Relaxed crystal structures

Li11Sb2N7 (P1), relaxed in r2SCAN+rVV10:
{"group": "P1", "cell": {"a": 5.971, "b": 6.08, "c": 6.006, "alpha": 100, "beta": 100.3, "gamma": 101.25}, "sites": [["Sb", "1a", 0.24, 0.24, 0.24], ["Sb", "1a", 0.7289, 0.7619, 0.7411], ["N", "1a", -0.001, 0.0207, 0.9605], ["N", "1a", 0.2881, 0.1635, 0.5501], ["N", "1a", 0.5451, 0.2821, 0.1356], ["N", "1a", 0.139, 0.5334, 0.2645], ["N", "1a", 0.6913, 0.8753, 0.4511], ["N", "1a", 0.4442, 0.7271, 0.8725], ["N", "1a", 0.8535, 0.4801, 0.7163], ["Li", "1a", 0.3357, 0.0168, 0.8503], ["Li", "1a", 0.8577, 0.3286, 0.9904], ["Li", "1a", 0.9888, 0.1123, 0.6298], ["Li", "1a", 0.6818, 0.9926, 0.1573], ["Li", "1a", 0.1221, 0.6856, 0.9919], ["Li", "1a", 0.1725, 0.5109, 0.6203], ["Li", "1a", 0.6259, 0.2052, 0.507], ["Li", "1a", 0.4855, 0.6265, 0.1832], ["Li", "1a", 0.834, 0.5411, 0.3579], ["Li", "1a", 0.3278, 0.839, 0.4554], ["Li", "1a", 0.4866, 0.3904, 0.8293]]}

Li5SbS (I41md), relaxed in r2SCAN+rVV10:
{"group": "I4_1md", "cell": {"a": 6.171, "c": 12.386}, "sites": [["Sb", "4a", 0, 0, 0], ["S", "4a", 0, 0, 0.4828], ["Li", "4a", 0, 0, 0.2249], ["Li", "16c", 0.2683, 0.2788, 0.1129]]}

Li8Sb2Se (I4/mmm), relaxed in r2SCAN+rVV10:
{"group": "I4/mmm", "cell": {"a": 4.464, "c": 19.402}, "sites": [["Se", "2a", 0, 0, 0], ["Sb", "4e", 0, 0, 0.3369], ["Li", "4e", 0, 0, 0.1678], ["Li", "8g", 0, 0.5, 0.0733], ["Li", "4d", 0, 0.5, 0.25]]}

Li8Sb2Te (I4/mmm), relaxed in PBEsol:
{"group": "I4/mmm", "cell": {"a": 4.557, "c": 19.67}, "sites": [["Te", "2a", 0, 0, 0], ["Sb", "4e", 0, 0, 0.333], ["Li", "4e", 0, 0, 0.1727], ["Li", "8g", 0, 0.5, 0.0803], ["Li", "4d", 0, 0.5, 0.25]]}

Li13Sb3Te2 (I4/mmm), relaxed in PBEsol:
{"group": "I4/mmm", "cell": {"a": 4.535, "c": 33.073}, "sites": [["Sb", "2a", 0, 0, 0], ["Sb", "4e", 0, 0, 0.2004], ["Te", "4e", 0, 0, 0.3996], ["Li", "2b", 0, 0, 0.5], ["Li", "4e", 0, 0, 0.2961], ["Li", "8g", 0, 0.5, 0.0526], ["Li", "8g", 0, 0.5, 0.1484], ["Li", "4d", 0, 0.5, 0.25]]}

Li13Sb3Te2 (C2/m), relaxed in PBEsol:
{"group": "C2/m", "cell": {"a": 14.381, "b": 6.47, "c": 10.308, "beta": 134.91}, "sites": [["Sb", "2a", 0, 0, 0], ["Sb", "4i", 0.2182, 0, 0.8181], ["Te", "4i", 0.4051, 0, 0.5948], ["Li", "2b", 0, 0.5, 0], ["Li", "4i", 0.7093, 0, 0.8166], ["Li", "8j", 0.0901, 0.231, 0.8817], ["Li", "8j", 0.1992, 0.2491, 0.3074], ["Li", "4h", 0, 0.2153, 0.5]]}

Li13Sb3Te2 (C2/m), relaxed in r2SCAN+rVV10:
{"group": "C2/m", "cell": {"a": 14.467, "b": 6.499, "c": 10.383, "beta": 134.91}, "sites": [["Sb", "2a", 0, 0, 0], ["Sb", "4i", 0.2174, 0, 0.8176], ["Te", "4i", 0.4046, 0, 0.5954], ["Li", "2b", 0, 0.5, 0], ["Li", "4i", 0.7121, 0, 0.8222], ["Li", "8j", 0.0895, 0.2312, 0.8811], ["Li", "8j", 0.1998, 0.249, 0.3073], ["Li", "4h", 0, 0.2159, 0.5]]}
